Relaxed structures from a DFT study of interstitial Zn in B4C (Cm)

They can include metastable forms and reference structures, such as a clean host or a free molecule. Learned potentials proposed many of the starting structures, and made any amorphous part.

A periodic cell (B96C24Zn, charge +1, net moment 1 μB), relaxed in r2SCAN with forces of up to 0.13 eV/Å left:
121
Lattice="-4.8622 0 8.8409 -8.7521 -5.594 -0.0004 8.7521 -5.594 0.0004" pbc="T T T"
B 0.871 -9.738 0.511
B 0.873 -7.044 0.512
B 5.243 -6.955 0.525
B -3.446 -6.941 0.501
B -3.508 -4.231 0.521
B 0.788 -4.189 0.49
B 5.306 -4.246 0.501
B 0.799 -1.403 0.487
B -1.958 -9.282 1.347
B -1.955 -7.504 1.346
B -6.353 -6.376 1.315
B 2.398 -4.812 1.308
B -2.009 -3.7 1.345
B -2.007 -1.897 1.344
B -0.567 -10.253 1.428
B 3.807 -7.49 1.432
B -4.814 -7.404 1.418
B -0.567 -6.528 1.434
B 2.372 -6.547 1.357
B -0.61 -4.717 1.428
B -6.38 -4.641 1.352
B 3.937 -3.78 1.419
B -4.946 -3.694 1.432
B -0.605 -0.879 1.427
Zn 2.218 -2.798 1.503
B -3.37 -9.826 2.28
B 0.932 -9.744 2.271
B -3.37 -6.955 2.28
B 0.934 -7.037 2.272
B 5.314 -6.968 2.276
B -7.884 -6.943 2.296
B -3.438 -4.22 2.273
B 0.863 -4.241 2.296
B -2.515 -8.39 2.794
B -6.942 -5.56 2.795
B 1.812 -5.625 2.793
B -2.569 -2.797 2.791
B -4.301 -8.391 2.911
B -8.754 -5.558 2.913
B 0 -5.628 2.915
B -4.36 -2.798 2.906
C 1.07 -8.39 3.097
C -3.295 -5.591 3.104
C 5.46 -5.597 3.106
C 1.04 -2.795 3.135
B -0.268 -8.392 3.588
B -4.638 -5.578 3.587
B 4.116 -5.611 3.588
B -0.31 -2.797 3.592
C -1.603 -8.39 4.098
C -5.986 -5.587 4.071
C 2.766 -5.596 4.07
C -1.637 -2.796 4.089
B -6.81 -8.391 4.443
C -5.066 -8.39 4.383
B 1.938 -8.391 4.415
C -9.457 -5.58 4.4
B -2.432 -5.588 4.429
C -0.708 -5.601 4.401
C -5.082 -2.794 4.393
B -2.43 -0.005 4.428
B 2.809 -6.956 4.942
B -5.936 -6.949 4.935
B -5.941 -4.228 4.94
B 2.82 -4.238 4.936
B -1.566 -9.749 4.952
B -1.564 -7.03 4.951
B -1.566 -4.154 4.957
B -1.561 -1.438 4.955
B -4.422 -7.489 5.75
B -4.422 -9.293 5.754
B 1.357 -7.481 5.842
B -8.806 -6.494 5.763
B -0.058 -6.492 5.764
B -8.81 -4.695 5.761
B -0.054 -4.692 5.765
B -7.395 -3.704 5.843
B -4.435 -3.695 5.766
B -4.435 -1.898 5.765
B -3.005 -10.281 5.851
B -7.379 -7.479 5.852
B -3.005 -6.498 5.853
B -3.009 -4.678 5.86
B 1.374 -3.705 5.856
B -3.007 -0.913 5.86
B -1.491 -9.765 6.695
B -5.859 -6.968 6.678
B -1.489 -7.014 6.696
B 2.873 -6.966 6.684
B -5.878 -4.22 6.683
B -1.489 -4.157 6.704
B 2.895 -4.216 6.679
B -1.487 -1.434 6.699
B -4.98 -8.389 7.193
B -9.369 -5.596 7.21
B -0.617 -5.589 7.212
B -5.03 -2.795 7.196
B -6.761 -8.389 7.315
B -11.165 -5.596 7.316
B -2.412 -5.593 7.319
B -6.808 -2.797 7.311
C -1.352 -8.39 7.517
C -5.735 -5.602 7.502
C 3.017 -5.584 7.502
C -1.342 -2.791 7.531
B -2.699 -8.391 7.97
B -7.082 -5.571 7.955
B 1.671 -5.615 7.957
B -2.68 -2.809 8.099
C -4.038 -8.389 8.484
C -8.407 -5.581 8.492
C 0.346 -5.604 8.493
C -4.105 -2.798 8.476
B -4.893 -11.16 8.829
B -9.154 -8.391 8.801
C -7.457 -8.388 8.804
B -0.489 -8.39 8.837
C -11.899 -5.578 8.799
B -4.895 -5.623 8.831
C -3.15 -5.61 8.801
C -7.514 -2.794 8.813

A periodic cell (B96C24Zn, charge +1, net moment 1 μB), relaxed in r2SCAN with forces of up to 0.29 eV/Å left:
121
Lattice="-4.8622 0 8.8409 -8.7521 -5.594 -0.0004 8.7521 -5.594 0.0004" pbc="T T T"
B -0.028 -5.572 0.021
B 8.728 -5.598 0.016
B 0.841 -9.745 0.536
B 0.84 -7.02 0.54
B -3.521 -6.948 0.511
B 5.198 -6.949 0.509
B -3.556 -4.225 0.505
B 5.234 -4.224 0.51
B 0.866 -4.146 0.523
B 0.865 -1.432 0.525
B -2.009 -9.287 1.336
B -2.01 -7.479 1.337
B -6.384 -6.486 1.338
B 2.348 -6.486 1.337
B -6.402 -4.689 1.328
B 2.369 -4.688 1.34
B -2.054 -3.681 1.329
B -2.048 -1.89 1.333
B -0.592 -10.278 1.434
B -4.964 -7.476 1.418
B 3.75 -7.476 1.408
B -0.594 -6.484 1.442
B -5.001 -3.696 1.409
B 3.79 -3.695 1.421
B -0.6 -4.627 1.467
B -0.596 -0.928 1.456
B -3.479 -4.219 2.247
B 0.921 -9.762 2.276
B -3.45 -6.964 2.256
B 0.92 -7.006 2.278
B 5.271 -6.954 2.251
B 5.304 -4.209 2.254
B 0.946 -4.146 2.281
B 0.942 -1.43 2.278
B -2.569 -8.383 2.776
B -6.948 -5.591 2.789
B 1.802 -5.582 2.796
B -2.671 -2.789 2.766
B -4.351 -8.385 2.89
B -8.745 -5.585 2.9
B 0.004 -5.595 2.913
B -4.422 -2.791 2.883
B -0.39 -2.866 2.991
C 1.054 -8.384 3.096
C -3.325 -5.595 3.076
C 5.426 -5.579 3.075
C 1.117 -2.786 3.111
B -4.667 -5.57 3.545
B 4.085 -5.604 3.547
B -0.291 -8.388 3.557
C -1.657 -2.819 3.961
C -1.628 -8.386 4.071
C -5.994 -5.582 4.08
C 2.758 -5.592 4.082
B -6.728 -8.386 4.404
C -5.041 -8.384 4.398
B 1.917 -8.386 4.419
C -9.48 -5.563 4.377
B -2.476 -5.618 4.403
C -0.729 -5.617 4.389
B 6.28 -5.566 4.397
C -5.111 -2.791 4.388
B -1.581 -9.74 4.931
B -1.58 -7.037 4.935
B 2.792 -6.95 4.945
B -5.893 -6.933 4.946
B -5.957 -4.226 4.944
B -1.648 -4.192 4.892
B 2.86 -4.242 4.946
B -1.632 -1.402 4.875
Zn -0.056 -2.789 5.106
B -3.013 -10.274 5.846
B -4.407 -9.287 5.771
B -4.406 -7.491 5.769
B -0.075 -6.524 5.77
B -8.822 -6.412 5.765
B -0.076 -4.769 5.766
B -8.825 -4.658 5.762
B -3.04 -4.689 5.846
B -4.454 -3.693 5.759
B -4.452 -1.896 5.755
B -3.035 -0.901 5.836
B 1.356 -7.482 5.853
B -7.271 -7.416 5.905
B -3.014 -6.502 5.852
B 1.48 -3.756 5.906
B -7.396 -3.694 5.854
B -5.821 -9.826 6.719
B -1.514 -9.754 6.687
B -1.515 -7.02 6.691
B 2.871 -6.965 6.694
B -5.82 -6.943 6.721
B -5.882 -4.21 6.695
B -1.536 -4.185 6.691
B -1.531 -1.401 6.684
B -4.96 -8.384 7.227
B -9.393 -5.582 7.21
B -0.641 -5.596 7.215
B -5.004 -2.79 7.208
B -11.193 -5.583 7.318
B -2.443 -5.597 7.325
B -6.804 -2.79 7.325
B -6.741 -8.385 7.356
C -1.394 -8.388 7.502
C -5.746 -5.575 7.537
C 3.007 -5.599 7.533
C -1.381 -2.79 7.497
B -7.094 -5.567 8.009
B 1.66 -5.608 8.011
B -2.721 -2.787 7.992
B -2.7 -8.385 8.081
C -4.057 -8.38 8.532
C -8.442 -5.588 8.488
C 0.312 -5.585 8.491
C -4.057 -2.788 8.499
C -7.51 -8.381 8.811
B -0.527 -8.386 8.822
C -11.913 -5.592 8.812
C -3.166 -5.577 8.816
C -7.532 -2.788 8.807
B -0.501 -2.79 8.823

A periodic cell (B96C24Zn, charge +1, net moment 1 μB), relaxed in r2SCAN with forces of up to 0.17 eV/Å left:
121
Lattice="-4.8622 0 8.8409 -8.7521 -5.594 -0.0004 8.7521 -5.594 0.0004" pbc="T T T"
B 0.869 -9.751 0.518
B -3.507 -6.955 0.524
B 0.877 -7.033 0.518
B 5.256 -6.952 0.485
B -3.508 -4.242 0.497
B 0.882 -4.161 0.521
B 5.251 -4.232 0.521
B 0.881 -1.426 0.533
B -1.996 -9.292 1.344
B -1.993 -7.489 1.344
B -6.364 -6.487 1.342
B 2.382 -6.495 1.336
B -6.374 -4.693 1.33
B 2.391 -4.7 1.334
B -1.992 -3.711 1.306
B -1.989 -1.889 1.302
B -0.573 -10.283 1.424
B -4.948 -7.48 1.429
B 3.806 -7.462 1.359
B -0.566 -6.499 1.43
B -0.563 -4.685 1.423
B -4.952 -3.708 1.384
B 3.805 -3.703 1.429
B -0.566 -0.905 1.427
B 5.323 -6.951 2.221
B -3.435 -4.224 2.24
B 0.941 -9.766 2.262
B -3.433 -6.965 2.273
B 0.949 -7.017 2.263
B 0.958 -4.176 2.265
B 5.317 -4.218 2.267
B 0.957 -1.413 2.27
B -2.522 -2.787 2.697
B -2.565 -8.391 2.789
B -6.929 -5.582 2.792
B 1.83 -5.597 2.785
B -4.458 -2.746 2.788
B -4.354 -8.39 2.903
B -8.726 -5.592 2.898
B 0.039 -5.603 2.898
C 1.017 -8.391 3.073
C -3.302 -5.581 3.106
C 5.439 -5.603 3.082
C 1.145 -2.794 3.075
B -0.321 -8.402 3.542
B -0.198 -2.82 3.487
B -4.653 -5.611 3.577
B 4.096 -5.581 3.573
C -1.512 -2.791 4.04
C -1.634 -8.405 4.089
C -5.985 -5.578 4.085
C 2.762 -5.569 4.086
C -5.291 -2.683 4.19
B -6.786 -8.384 4.421
C -5.064 -8.386 4.398
B 1.858 -8.382 4.404
C -9.447 -5.588 4.385
B -2.409 -5.627 4.42
C -0.672 -5.625 4.391
B 6.312 -5.6 4.405
Zn -3.324 -3.072 4.654
B -1.567 -9.765 4.938
B -1.548 -7.056 4.946
B -5.927 -6.942 4.949
B 2.77 -6.94 4.923
B -5.873 -4.196 4.944
B -1.459 -4.218 4.945
B 2.826 -4.221 4.945
B -1.501 -1.411 4.93
B -3.008 -10.291 5.841
B -4.42 -9.294 5.763
B -4.417 -7.496 5.766
B 1.359 -7.49 5.844
B -8.785 -6.497 5.773
B -0.038 -6.518 5.765
B -8.803 -4.701 5.758
B -0.005 -4.717 5.778
B -7.39 -3.72 5.842
B -4.492 -1.914 5.82
B -3.003 -0.917 5.845
B -7.369 -7.484 5.852
B -2.979 -6.534 5.861
B -2.96 -4.767 5.948
B 1.391 -3.701 5.854
B -4.436 -3.888 6.075
B -1.494 -9.783 6.681
B -5.858 -6.977 6.695
B -1.464 -7.04 6.694
B 2.871 -6.972 6.695
B -5.927 -4.244 6.736
B -1.439 -4.198 6.711
B 2.899 -4.22 6.69
B -1.48 -1.437 6.687
B -4.98 -8.394 7.21
B -9.37 -5.605 7.204
B -0.58 -5.618 7.215
B -6.777 -8.396 7.325
B -11.163 -5.609 7.32
B -6.799 -2.808 7.328
B -5.025 -2.817 7.28
B -2.361 -5.631 7.355
C -1.359 -8.414 7.5
C -5.752 -5.627 7.543
C 3.031 -5.596 7.51
C -1.363 -2.813 7.515
B -2.699 -8.4 7.992
B -7.093 -5.623 8.004
B 1.694 -5.582 7.987
B -2.7 -2.8 8.028
C -4.036 -8.391 8.499
C -8.434 -5.601 8.494
C 0.359 -5.588 8.495
C -4.04 -2.783 8.532
C -7.506 -8.39 8.813
B -0.48 -8.397 8.803
C -11.884 -5.595 8.81
B -4.857 -5.598 8.837
C -3.123 -5.598 8.814
C -7.514 -2.803 8.792
B -0.486 -2.799 8.839
B -4.859 -0.003 8.833

A periodic cell (B96C24Zn), relaxed in r2SCAN with forces of up to 0.16 eV/Å left:
121
Lattice="-4.8622 0 8.8409 -8.7521 -5.594 -0.0004 8.7521 -5.594 0.0004" pbc="T T T"
B -4.358 -8.316 0.028
B -8.764 -5.59 0.043
C -7.022 -5.573 0.013
Zn 3.288 -5.044 0.066
B 0.863 -9.786 0.543
B 5.263 -6.96 0.54
B -3.483 -6.893 0.545
B -3.514 -4.186 0.515
B 0.738 -7.172 0.574
B 5.307 -4.157 0.559
B 0.911 -4.03 0.63
B 0.871 -1.394 0.564
B 2.373 -6.491 1.343
B -1.992 -3.669 1.321
B -1.965 -9.252 1.373
B -1.977 -7.44 1.364
B -6.372 -6.462 1.381
B -6.373 -4.671 1.366
B -0.529 -4.626 1.403
B -4.954 -3.677 1.44
B -1.986 -1.875 1.362
B -0.566 -10.269 1.47
B 3.809 -7.466 1.475
B -4.924 -7.414 1.463
B -0.562 -6.442 1.46
B -0.572 -0.884 1.478
B 2.303 -4.42 1.591
B 3.836 -3.58 1.565
B -3.399 -9.766 2.313
B 0.951 -9.743 2.297
B -7.808 -6.974 2.317
B 0.947 -6.98 2.295
B -3.407 -6.919 2.29
B 5.331 -6.94 2.29
B -3.424 -4.182 2.258
B 0.871 -4.075 2.371
B -2.521 -8.349 2.807
B -6.928 -5.561 2.825
B 1.825 -5.526 2.813
B -2.55 -2.772 2.794
B -8.729 -5.56 2.946
B 0.039 -5.547 2.91
B -4.338 -2.779 2.919
B -4.301 -8.323 2.965
C 1.108 -8.359 3.117
C 5.457 -5.559 3.118
C -3.29 -5.545 3.08
C 1.062 -2.705 3.192
B -0.233 -8.402 3.571
B 4.114 -5.573 3.603
B -4.63 -5.55 3.577
B -0.275 -2.741 3.634
C -1.571 -8.393 4.071
C -5.96 -5.569 4.106
C 2.776 -5.578 4.104
C -1.626 -2.763 4.094
C -5.06 -8.36 4.43
C -9.455 -5.566 4.433
B -2.406 -5.57 4.374
C -0.68 -5.56 4.361
B -6.781 -2.781 4.43
C -5.054 -2.776 4.415
B -2.432 -11.161 4.454
B -6.787 -8.347 4.459
B -1.502 -7.017 4.874
B -1.556 -4.13 4.925
B -1.567 -9.723 4.985
B -5.912 -6.921 4.983
B 2.841 -6.938 4.96
B -5.92 -4.213 4.968
B 2.828 -4.208 4.961
B -1.565 -1.411 4.977
B -2.957 -6.524 5.735
B 0.001 -6.481 5.692
B -0.03 -4.655 5.733
B -4.421 -9.28 5.796
B -4.402 -7.489 5.784
B 1.404 -7.463 5.842
B -8.803 -6.46 5.8
B -8.821 -4.651 5.806
B -2.995 -4.682 5.814
B -4.416 -3.679 5.784
B -4.412 -1.879 5.788
B -3.006 -10.255 5.886
B -7.365 -7.44 5.885
B -7.373 -3.684 5.868
B 1.386 -3.665 5.867
B -3.002 -0.88 5.886
B -1.394 -7.051 6.583
B -5.863 -9.791 6.711
B -10.243 -6.986 6.726
B -5.84 -6.939 6.729
B 2.894 -6.947 6.706
B -5.852 -4.199 6.716
B -1.481 -4.154 6.663
B -1.533 -9.702 6.758
B -2.412 -5.705 7.131
B -0.552 -5.611 7.102
B -9.37 -5.551 7.239
B -4.993 -2.766 7.239
B -6.776 -8.357 7.338
B -4.981 -8.387 7.258
B -6.787 -2.77 7.328
B -11.166 -5.557 7.363
C -1.479 -8.31 7.539
C 3.031 -5.576 7.541
C -5.697 -5.565 7.553
C -1.384 -2.792 7.555
B -7.039 -5.555 8.028
B 1.691 -5.561 7.994
B -2.859 -7.863 8.104
B -2.742 -2.756 8.051
C -3.103 -6.314 8.466
C -8.395 -5.551 8.509
C 0.356 -5.579 8.509
C -4.078 -2.721 8.539
C -4.13 -8.496 8.585
C -7.494 -8.34 8.829
B -0.548 -8.349 8.829
B -4.693 -5.589 8.803
C -7.52 -2.762 8.811

A periodic cell (B96C24Zn, charge -2), relaxed in r2SCAN with forces of up to 0.18 eV/Å left:
121
Lattice="-4.8622 0 8.8409 -8.7521 -5.594 -0.0004 8.7521 -5.594 0.0004" pbc="T T T"
B 4.36 -8.385 0.005
B -0.036 -5.582 0.018
B 8.316 -5.525 0.113
B 0.715 -1.415 0.415
B -3.525 -6.956 0.533
B 0.835 -6.983 0.532
B 5.23 -6.932 0.542
B -3.541 -4.224 0.527
B 0.819 -4.159 0.518
B 0.715 -9.641 0.565
B 5.187 -4.207 0.551
B -6.299 -6.382 1.271
B 2.34 -4.672 1.345
B -6.448 -4.512 1.323
B -2.033 -3.703 1.342
B -2.068 -9.247 1.404
B -2.021 -7.477 1.369
B 3.798 -7.45 1.448
B 2.352 -6.473 1.351
B -0.606 -4.681 1.45
B 3.755 -3.664 1.448
B -2.023 -1.917 1.367
B -0.705 -10.212 1.507
B -4.955 -7.439 1.495
B -0.599 -6.483 1.464
B -4.976 -3.641 1.473
B -0.615 -0.928 1.478
B 0.942 -1.383 2.198
B 0.898 -9.703 2.285
B -3.441 -6.953 2.292
B 0.917 -6.986 2.284
B 5.309 -6.963 2.283
B -3.46 -4.219 2.28
B 0.915 -4.152 2.273
B 5.273 -4.193 2.291
B -6.96 -5.544 2.708
B -2.593 -8.369 2.824
B 1.79 -5.573 2.795
B -2.578 -2.809 2.796
B -4.365 -8.373 2.918
B -0.003 -5.583 2.932
B -8.762 -5.54 2.875
B -4.355 -2.782 2.919
C 1.05 -8.336 3.127
C -3.304 -5.584 3.116
C 5.441 -5.584 3.097
C 1.099 -2.751 3.06
B -4.681 -5.615 3.476
B -0.255 -2.799 3.475
B -0.289 -8.385 3.578
B 4.095 -5.589 3.557
C -6.006 -5.581 4.023
C -1.578 -2.843 4.037
C -1.626 -8.387 4.098
C 2.759 -5.585 4.076
C -5.087 -8.366 4.387
B 1.941 -8.386 4.413
C -9.431 -5.575 4.352
B -2.449 -5.604 4.449
C -0.716 -5.612 4.427
C -5.081 -2.802 4.387
B 1.936 -2.777 4.384
B -2.407 -0.021 4.382
B 2.817 -6.961 4.935
B -5.942 -6.935 4.906
B -5.932 -4.236 4.912
B 2.798 -4.212 4.921
B -1.492 -1.465 4.857
B -1.546 -9.745 4.951
B -1.574 -7.046 4.991
B -1.565 -4.176 4.963
B -4.446 -9.255 5.743
B -8.745 -6.49 5.677
B -8.774 -4.685 5.73
B -2.958 -10.307 5.784
B -7.37 -7.467 5.798
B -4.436 -7.47 5.757
B 1.361 -7.502 5.844
B -0.071 -6.528 5.817
B -0.073 -4.717 5.785
B -7.367 -3.707 5.825
B -4.426 -3.716 5.761
B 1.329 -3.677 5.815
B -4.411 -1.928 5.751
B -2.921 -0.978 5.763
B -3.014 -6.505 5.879
B -3.006 -4.696 5.869
B 2.8 -4.173 6.646
B -1.341 -1.534 6.567
B 2.863 -7 6.658
B -5.89 -6.946 6.665
B -10.199 -4.205 6.715
B -5.87 -4.219 6.674
B -1.504 -4.185 6.729
B -1.549 -7.073 6.771
B -9.257 -5.626 7.139
B -5.016 -8.334 7.207
B -0.605 -5.615 7.248
B -4.976 -2.814 7.217
B -6.827 -8.366 7.302
B -10.93 -5.81 7.258
B -2.423 -5.6 7.348
B -6.793 -2.802 7.307
C 2.858 -5.601 7.358
C -5.746 -5.588 7.51
C -1.404 -2.822 7.492
Zn -3.98 -10.711 7.553
C -1.486 -8.468 7.612
B -7.069 -5.582 8.023
B -2.716 -2.355 8.132
B 1.774 -5.504 8.286
B -2.763 -8.78 8.424
C -4.162 -8.293 8.535
C -8.41 -5.593 8.507
C -4.107 -2.86 8.532
C -11.509 -6.474 8.56
C 0.332 -5.567 8.552
C -7.547 -8.369 8.824
C -3.158 -5.575 8.832
C -7.526 -2.788 8.813
B -0.539 -2.781 8.827

A periodic cell (B96C24Zn, charge -2, net moment 2 μB), relaxed in r2SCAN with forces of up to 0.17 eV/Å left:
121
Lattice="-4.8622 0 8.8409 -8.7521 -5.594 -0.0004 8.7521 -5.594 0.0004" pbc="T T T"
B -0.042 -5.561 0.024
B 8.356 -5.566 0.119
B -3.533 -6.958 0.527
B 0.819 -6.96 0.54
B 5.212 -6.952 0.541
B -3.547 -4.228 0.525
B 5.2 -4.217 0.542
B 0.828 -4.145 0.52
B 0.723 -1.424 0.456
B 0.735 -9.595 0.586
B -6.342 -6.409 1.279
B 2.341 -4.673 1.348
B -6.447 -4.504 1.332
B -2.034 -3.699 1.346
B -2.056 -9.245 1.385
B -2.027 -7.466 1.363
B 3.781 -7.463 1.445
B 2.345 -6.472 1.351
B 3.762 -3.679 1.44
B -2.033 -1.918 1.371
B -0.661 -10.191 1.495
B -4.969 -7.465 1.476
B -0.607 -6.462 1.468
B -0.606 -4.663 1.456
B -4.973 -3.66 1.472
B -0.638 -0.914 1.478
B 0.945 -1.385 2.211
B 0.874 -9.696 2.298
B -3.457 -6.955 2.284
B 0.913 -6.978 2.287
B 5.295 -6.97 2.281
B -3.457 -4.222 2.281
B 5.281 -4.198 2.282
B 0.916 -4.146 2.275
B -6.95 -5.52 2.71
B -2.596 -8.371 2.814
B 1.791 -5.569 2.798
B -2.581 -2.814 2.796
B -4.371 -8.377 2.91
B -8.74 -5.567 2.88
B -0.004 -5.578 2.937
B -4.359 -2.79 2.919
C 1.05 -8.331 3.135
C -3.306 -5.591 3.118
C 5.446 -5.587 3.088
C 1.088 -2.749 3.067
B -4.668 -5.586 3.522
B -0.261 -2.826 3.497
B -0.292 -8.375 3.578
B 4.102 -5.586 3.562
C -6.006 -5.574 4.029
C -1.586 -2.854 4.041
C -1.631 -8.386 4.087
C 2.764 -5.58 4.077
C -9.409 -5.603 4.342
B -6.816 -8.37 4.387
C -5.09 -8.362 4.38
B 1.941 -8.377 4.421
C -0.72 -5.61 4.43
C -5.082 -2.797 4.392
B -2.389 -0.024 4.367
B -2.447 -5.607 4.452
B -1.533 -9.753 4.93
B -5.938 -6.935 4.906
B 2.814 -6.95 4.943
B -5.932 -4.227 4.921
B 2.809 -4.21 4.926
B -1.486 -1.474 4.853
B -1.58 -7.05 4.991
B -1.57 -4.181 4.971
B -4.435 -9.256 5.745
B -8.741 -6.498 5.662
B -8.764 -4.691 5.718
B -4.406 -1.922 5.749
B -2.935 -10.311 5.766
B -7.367 -7.466 5.793
B -4.435 -7.475 5.765
B -0.078 -6.535 5.819
B -0.075 -4.72 5.79
B -7.365 -3.703 5.83
B -4.425 -3.711 5.764
B 1.335 -3.683 5.819
B -2.918 -0.977 5.755
B 1.362 -7.496 5.853
B -3.018 -6.507 5.882
B -3.009 -4.698 5.875
B -1.336 -1.533 6.559
B 2.87 -6.991 6.669
B -5.896 -6.942 6.667
B -10.167 -4.202 6.677
B -5.868 -4.213 6.679
B -1.509 -4.191 6.734
B 2.813 -4.166 6.654
B -1.56 -7.091 6.775
B -9.263 -5.634 7.128
B -5.027 -8.321 7.231
B -10.941 -5.794 7.216
B -0.615 -5.626 7.245
B -4.97 -2.806 7.218
B -6.828 -8.363 7.299
B -6.79 -2.798 7.315
B -2.428 -5.607 7.354
C 2.894 -5.587 7.389
C -5.75 -5.58 7.513
C -1.394 -2.822 7.487
Zn -3.948 -10.598 7.567
C -1.501 -8.498 7.599
B -7.076 -5.584 8.017
B -2.692 -2.344 8.127
B -2.837 -8.88 8.345
B 1.754 -5.577 8.256
C -8.417 -5.598 8.5
C 0.327 -5.585 8.548
C -4.091 -2.837 8.53
C -4.187 -8.249 8.564
C -11.496 -6.449 8.558
C -7.54 -8.371 8.82
B -0.531 -8.398 8.84
C -3.163 -5.569 8.838
C -7.537 -2.788 8.812
B -0.53 -2.79 8.819

A periodic cell (B96C24Zn, charge -1, net moment 1 μB), relaxed in r2SCAN with forces of up to 0.17 eV/Å left:
121
Lattice="-4.8622 0 8.8409 -8.7521 -5.594 -0.0004 8.7521 -5.594 0.0004" pbc="T T T"
B 4.36 -8.393 0.004
B -0.036 -5.576 0.016
B 8.431 -5.548 0.124
B -3.534 -6.959 0.529
B 0.83 -6.975 0.538
B 5.22 -6.948 0.542
B -3.54 -4.232 0.528
B 0.831 -4.154 0.516
B 5.196 -4.21 0.545
B 0.724 -1.431 0.464
B 0.744 -9.644 0.577
B -6.339 -6.413 1.29
B 2.344 -4.679 1.343
B -6.445 -4.537 1.333
B -2.03 -3.701 1.344
B -2.059 -9.255 1.387
B -2.027 -7.476 1.362
B 3.788 -7.464 1.447
B 2.349 -6.477 1.351
B -0.603 -4.675 1.446
B 3.76 -3.681 1.443
B -2.029 -1.91 1.364
B -0.675 -10.213 1.504
B -4.969 -7.468 1.478
B -0.605 -6.478 1.463
B -4.973 -3.661 1.466
B -0.631 -0.899 1.48
B 0.944 -1.391 2.218
B 0.888 -9.702 2.292
B -3.456 -6.957 2.285
B 0.914 -6.985 2.287
B 5.3 -6.968 2.282
B -3.458 -4.221 2.281
B 0.919 -4.153 2.271
B 5.278 -4.2 2.286
B -6.953 -5.533 2.725
B -2.594 -8.375 2.815
B 1.792 -5.575 2.797
B -2.579 -2.808 2.794
B -4.37 -8.382 2.912
B -8.748 -5.555 2.888
B -0.003 -5.58 2.93
B -4.361 -2.787 2.92
C 1.052 -8.339 3.128
C -3.309 -5.59 3.113
C 5.441 -5.589 3.091
C 1.088 -2.757 3.069
B -4.666 -5.589 3.537
B -0.26 -2.826 3.503
B -0.291 -8.373 3.574
B 4.094 -5.59 3.554
C -6.006 -5.578 4.037
C -1.588 -2.844 4.04
C -1.628 -8.386 4.089
C 2.76 -5.585 4.079
C -5.09 -8.373 4.385
B 1.939 -8.381 4.419
C -9.427 -5.58 4.355
B -2.447 -5.604 4.443
C -0.718 -5.609 4.422
C -5.084 -2.797 4.394
B 1.934 -2.78 4.39
B -2.407 -0.024 4.376
B -1.537 -9.744 4.94
B 2.814 -6.954 4.944
B -5.94 -6.937 4.912
B -5.936 -4.229 4.925
B 2.792 -4.219 4.927
B -1.492 -1.467 4.856
B -1.577 -7.045 4.981
B -1.572 -4.176 4.963
B -4.449 -9.256 5.737
B -8.746 -6.492 5.678
B -8.773 -4.686 5.733
B -2.949 -10.302 5.767
B -7.369 -7.467 5.805
B -4.436 -7.472 5.758
B -0.075 -6.525 5.808
B -0.078 -4.714 5.782
B -7.37 -3.701 5.835
B -4.429 -3.713 5.768
B 1.328 -3.68 5.823
B -4.411 -1.924 5.756
B -2.923 -0.979 5.761
B 1.361 -7.495 5.85
B -3.017 -6.505 5.873
B -3.011 -4.694 5.867
B -1.343 -1.534 6.564
B 2.867 -6.996 6.675
B -5.889 -6.944 6.67
B -10.197 -4.2 6.704
B -5.871 -4.215 6.683
B -1.512 -4.184 6.726
B 2.802 -4.174 6.658
B -1.546 -7.067 6.754
B -9.264 -5.628 7.141
B -5.019 -8.333 7.209
B -10.942 -5.803 7.24
B -0.629 -5.616 7.236
B -4.972 -2.809 7.224
B -6.826 -8.365 7.307
B -2.433 -5.6 7.343
B -6.792 -2.801 7.315
C 2.881 -5.598 7.42
Zn -3.957 -10.612 7.524
C -5.747 -5.586 7.512
C -1.396 -2.822 7.487
C -1.469 -8.456 7.594
B -7.071 -5.585 8.024
B -2.694 -2.354 8.13
B 1.675 -5.552 8.154
B -2.751 -8.684 8.368
C -4.155 -8.288 8.538
C -8.415 -5.598 8.505
C 0.298 -5.58 8.549
C -4.092 -2.843 8.535
C -11.497 -6.459 8.563
C -7.543 -8.375 8.822
C -3.16 -5.575 8.83
C -7.528 -2.791 8.814
B -0.535 -2.789 8.821
